Relaxed structures: Pm-3m PrMg(100) on Cmcm TiSi2(010)

4 cells of PrMg(100) on 5 of TiSi2(010), with [001] along [201]; the film is strained by +1.9% and +0.7% in the plane and −2.4% along its normal. The learned potential PET-MAD placed the film on the substrate, for up to three pairs of terminations. DFT then relaxed up to 6 Å on each side of the interface, with the rest of the substrate held and the rest of the film rigid, and the same atoms of each slab alone.

The interface (12 Mg, 12 Pr, 40 Si and 20 Ti atoms), relaxed in r2SCAN+rVV10:
84
Lattice="-7.0448 3.5634 0 -3.5224 -7.1268 0 0 0 38.4" pbc="T T F"
Ti -3.526 -6.236 7.299
Ti -7.048 -2.673 7.299
Ti -3.526 -2.673 7.299
Ti -7.048 0.891 7.299
Ti -3.526 0.891 7.299
Si -5.287 -4.454 7.482
Si -8.809 -0.89 7.482
Si -5.287 -0.89 7.482
Si -1.764 -0.89 7.482
Si -5.287 2.673 7.482
Si -8.807 -2.674 9.21
Si -5.284 -2.674 9.21
Si -1.762 -2.674 9.21
Si -5.284 0.889 9.21
Si -1.762 0.889 9.21
Ti -7.044 -4.457 9.878
Ti -3.522 -4.457 9.878
Ti -7.044 -0.893 9.878
Ti -3.522 -0.893 9.878
Ti -7.044 2.67 9.878
Si -3.522 -6.236 11.832
Si -5.284 -4.454 11.839
Si -7.045 -2.673 11.832
Si -3.522 -2.673 11.832
Si -8.806 -0.891 11.839
Si -5.284 -0.891 11.839
Si -1.761 -0.891 11.839
Si -7.045 0.891 11.832
Si -3.522 0.891 11.832
Si -5.284 2.673 11.839
Ti -8.806 -2.673 13.819
Ti -5.284 -2.673 13.819
Ti -1.761 -2.673 13.819
Ti -5.284 0.891 13.819
Ti -1.761 0.891 13.819
Si -7.037 -4.457 14.406
Si -3.514 -4.458 14.409
Si -7.053 -0.887 14.409
Si -3.53 -0.888 14.406
Si -7.045 2.673 14.383
Si -3.505 -6.259 15.997
Si -7.019 -2.66 16.001
Si -3.548 -2.684 16.002
Si -7.063 0.915 15.996
Si -3.523 0.891 16.03
Ti -5.259 -4.52 16.527
Ti -8.752 -4.428 16.527
Ti -1.815 -0.915 16.528
Ti -5.309 -0.823 16.527
Ti -8.806 -0.89 16.701
Si -5.284 -2.671 18.251
Si -7.045 2.675 18.29
Si -1.763 0.801 18.647
Si -5.285 0.985 18.647
Si -6.949 -4.446 18.676
Si -3.65 -4.434 18.725
Si -8.826 -2.788 18.71
Si -1.74 -2.553 18.708
Si -6.92 -0.909 18.723
Si -3.62 -0.897 18.679
Pr -5.289 -2.668 21.011
Pr -8.807 -0.884 20.997
Pr -7.046 2.684 21.045
Pr -3.526 0.896 21.081
Mg -4.354 -5.305 23.202
Mg -7.931 -3.489 23.2
Mg -2.646 -1.836 23.198
Mg -6.223 -0.017 23.201
Pr -5.289 -2.659 25.047
Pr -3.528 0.903 25.038
Pr -7.051 2.685 25.021
Pr -8.812 -0.879 25.116
Mg -4.409 -5.332 26.959
Mg -7.931 -3.551 26.959
Mg -2.648 -1.769 26.959
Mg -6.17 0.013 26.959
Pr -5.289 -2.66 28.942
Pr -8.812 -0.878 28.942
Pr -3.528 0.903 28.942
Pr -7.051 2.685 28.942
Mg -4.407 -5.337 30.93
Mg -7.929 -3.556 30.93
Mg -2.646 -1.774 30.93
Mg -6.168 0.008 30.93

The strained slab of Pm-3m PrMg(100) alone (12 Mg and 12 Pr atoms), relaxed in r2SCAN+rVV10:
24
Lattice="-7.0448 3.5634 0 -3.5224 -7.1268 0 0 0 23.04" pbc="T T F"
Pr -5.296 -2.644 6.698
Pr -8.818 -0.863 6.698
Pr -3.534 0.919 6.698
Pr -7.057 2.701 6.698
Mg -4.415 -5.316 8.561
Mg -7.937 -3.535 8.561
Mg -2.654 -1.753 8.561
Mg -6.176 0.029 8.561
Pr -5.295 -2.643 10.47
Pr -8.818 -0.862 10.47
Pr -3.534 0.92 10.47
Pr -7.056 2.702 10.47
Mg -4.414 -5.315 12.411
Mg -7.936 -3.534 12.411
Mg -2.652 -1.752 12.411
Mg -6.175 0.03 12.411
Pr -5.294 -2.643 14.394
Pr -8.817 -0.861 14.394
Pr -3.533 0.92 14.394
Pr -7.055 2.702 14.394
Mg -4.412 -5.32 16.382
Mg -7.934 -3.539 16.382
Mg -2.651 -1.757 16.382
Mg -6.173 0.025 16.382

The interface (12 Mg, 12 Pr, 40 Si and 20 Ti atoms), relaxed in r2SCAN+rVV10:
84
Lattice="-7.0448 3.5634 0 -3.5224 -7.1268 0 0 0 38.4" pbc="T T F"
Si -8.805 -2.675 7.105
Si -5.283 -2.675 7.105
Si -1.76 -2.675 7.105
Si -5.283 0.889 7.105
Si -1.76 0.889 7.105
Ti -7.045 -4.455 7.695
Ti -3.522 -4.455 7.695
Ti -7.045 -0.892 7.695
Ti -3.522 -0.892 7.695
Ti -7.045 2.671 7.695
Si -3.52 -6.234 9.648
Si -7.043 -2.67 9.648
Si -3.52 -2.67 9.648
Si -7.043 0.893 9.648
Si -3.52 0.893 9.648
Si -8.805 -4.452 9.669
Si -5.282 -4.452 9.669
Si -8.805 -0.889 9.669
Si -5.282 -0.889 9.669
Si -1.76 -0.889 9.669
Ti -8.806 -2.672 11.665
Ti -5.284 -2.672 11.665
Ti -1.761 -2.672 11.665
Ti -5.284 0.891 11.665
Ti -1.761 0.891 11.665
Si -7.045 -4.454 12.237
Si -3.522 -4.454 12.237
Si -7.045 -0.891 12.237
Si -3.522 -0.891 12.237
Si -7.045 2.673 12.237
Si -3.522 -6.236 13.813
Si -7.045 -2.673 13.813
Si -3.522 -2.673 13.813
Si -7.045 0.891 13.813
Si -3.522 0.891 13.813
Ti -5.277 -4.455 14.385
Ti -8.797 -4.439 14.38
Ti -8.808 -0.896 14.381
Ti -5.286 -0.898 14.368
Ti -1.77 -0.893 14.361
Si -3.52 -4.474 16.444
Si -7.028 -4.441 16.409
Si -5.276 -2.662 16.393
Si -1.78 -2.685 16.403
Si -8.8 -2.639 16.434
Si -7.044 -0.873 16.436
Si -3.52 -0.914 16.415
Si -5.272 0.893 16.356
Si -1.781 0.876 16.39
Si -7.057 2.673 16.352
Ti -3.572 0.844 18.329
Ti -7.016 1.028 18.262
Ti -3.666 -6.334 18.372
Ti -6.925 -2.66 18.398
Ti -3.527 -2.691 18.364
Si -8.752 -4.353 18.582
Si -5.295 -4.423 19.146
Si -5.451 -0.694 19.269
Si -1.699 -1.16 19.658
Si -3.43 -4.831 20.454
Pr -7.841 -0.331 21.232
Pr -6.12 3.038 21.339
Pr -2.648 1.13 21.446
Pr -4.397 -2.236 21.474
Mg -3.445 -4.929 23.291
Mg -7.027 -3.13 23.421
Mg -1.661 -1.432 23.46
Mg -5.335 0.402 23.567
Pr -6.09 -5.815 25.277
Pr -4.343 -2.296 25.348
Pr -7.93 -0.515 25.356
Pr -6.134 3.098 25.354
Mg -3.486 -4.942 27.247
Mg -7.008 -3.16 27.247
Mg -1.725 -1.379 27.247
Mg -5.247 0.403 27.247
Pr -4.367 -2.27 29.23
Pr -7.889 -0.488 29.23
Pr -2.605 1.293 29.23
Pr -6.128 3.075 29.23
Mg -3.484 -4.947 31.218
Mg -7.006 -3.165 31.218
Mg -1.723 -1.384 31.218
Mg -5.245 0.398 31.218

The interface (12 Mg, 12 Pr, 40 Si and 20 Ti atoms), relaxed in r2SCAN+rVV10:
84
Lattice="-7.0448 3.5634 0 -3.5224 -7.1268 0 0 0 38.4" pbc="T T F"
Si -3.527 -6.234 7.241
Si -7.049 -2.671 7.241
Si -3.527 -2.671 7.241
Si -7.049 0.892 7.241
Si -3.527 0.892 7.241
Si -8.808 -4.448 7.257
Si -5.286 -4.448 7.257
Si -8.808 -0.885 7.257
Si -5.286 -0.885 7.257
Si -1.763 -0.885 7.257
Ti -8.809 -2.671 9.271
Ti -5.286 -2.671 9.271
Ti -1.764 -2.672 9.271
Ti -5.286 0.892 9.271
Ti -1.764 0.892 9.271
Si -7.048 -4.452 9.758
Si -3.525 -4.452 9.758
Si -7.048 -0.889 9.758
Si -3.525 -0.889 9.758
Si -7.048 2.674 9.758
Si -3.523 -6.236 11.376
Si -7.045 -2.673 11.376
Si -3.523 -2.673 11.376
Si -7.045 0.89 11.376
Si -3.523 0.89 11.376
Ti -5.284 -4.454 11.995
Ti -8.806 -0.891 11.995
Ti -5.284 -0.891 11.995
Ti -1.761 -0.891 11.995
Ti -5.284 2.673 11.995
Si -7.045 -4.455 13.994
Si -3.524 -4.457 13.999
Si -8.806 -2.668 13.99
Si -5.288 -2.674 13.973
Si -1.762 -2.673 13.994
Si -7.047 -0.89 13.995
Si -3.521 -0.892 13.995
Si -5.281 0.892 13.973
Si -1.763 0.886 13.99
Si -7.044 2.675 13.999
Ti -3.568 -2.674 15.934
Ti -7.001 0.89 15.934
Ti -3.524 -6.237 15.978
Ti -7.048 -2.661 15.964
Ti -3.522 0.878 15.964
Si -5.306 -4.445 16.64
Si -5.285 -0.892 16.631
Si -5.264 2.662 16.64
Si -1.76 -0.98 16.701
Si -8.81 -0.803 16.701
Si -5.279 -6.233 18.207
Si -8.813 -2.677 18.207
Si -5.308 -2.663 18.23
Si -5.262 0.879 18.229
Ti -3.449 -4.399 18.629
Ti -3.459 -0.991 18.618
Ti -7.111 -0.792 18.618
Ti -7.121 2.615 18.629
Ti -7.046 -4.455 18.732
Si -1.762 -2.673 19.958
Pr -4.663 -3.191 21.149
Pr -8.309 -2.054 21.143
Pr -2.258 0.272 21.141
Pr -5.904 1.406 21.149
Mg -1.762 -2.671 23.003
Mg -7.045 -4.456 23.306
Mg -5.28 -0.892 23.342
Mg -3.522 -6.239 23.373
Pr -4.363 -3.557 25.157
Pr -7.924 -1.738 25.166
Pr -2.64 -0.045 25.168
Pr -6.203 1.772 25.157
Mg -3.521 -6.237 27.069
Mg -7.044 -4.455 27.069
Mg -1.76 -2.674 27.069
Mg -5.283 -0.892 27.069
Pr -4.402 -3.565 29.051
Pr -7.924 -1.783 29.051
Pr -2.641 -0.002 29.051
Pr -6.163 1.78 29.051
Mg -3.519 -6.242 31.039
Mg -7.042 -4.46 31.039
Mg -1.758 -2.679 31.039
Mg -5.281 -0.897 31.039
